Relaxed structures: Ba3Fe2O8

In Ba3Fe2O8, a fraction x of the Fe atoms was replaced by Ru. Every composition used one cell of 13 atoms with 2 of these sites, and the atoms and the lattice relaxed.

Ba3Fe2O8 (R-3m), spin-polarized, relaxed in PBEsol (VASP):
{"group": "R-3m", "cell": {"a": 5.631, "c": 21.387}, "sites": [["Ba", "3a", 0, 0, 0], ["Ba", "6c", 0, 0, 0.208], ["Fe", "6c", 0, 0, 0.4077], ["O", "6c", 0, 0, 0.3283], ["O", "18h", 0.0017, 0.5009, 0.2316]]}

Ba3FeRuO8 (R3m), spin-polarized, unstable to distortion according to a learned potential, relaxed in PBEsol (VASP):
{"group": "R3m", "cell": {"a": 5.7, "c": 21.604}, "sites": [["Ba", "3a", 0, 0, 0.0051], ["Ba", "3a", 0, 0, 0.2038], ["Ba", "3a", 0, 0, 0.7935], ["Fe", "3a", 0, 0, 0.4055], ["O", "3a", 0, 0, 0.324], ["O", "3a", 0, 0, 0.6768], ["O", "9b", 0.1685, 0.337, 0.1017], ["O", "9b", 0.1699, 0.3397, 0.5638], ["Ru", "3a", 0, 0, 0.5948]]}

Ba3Ru2O8 (R-3m), spin-polarized, unstable to distortion according to a learned potential, relaxed in PBEsol (VASP):
{"group": "R-3m", "cell": {"a": 5.789, "c": 21.575}, "sites": [["Ba", "3a", 0, 0, 0], ["Ba", "6c", 0, 0, 0.2027], ["O", "6c", 0, 0, 0.3203], ["O", "18h", 0.0046, 0.5023, 0.7692], ["Ru", "6c", 0, 0, 0.4037]]}
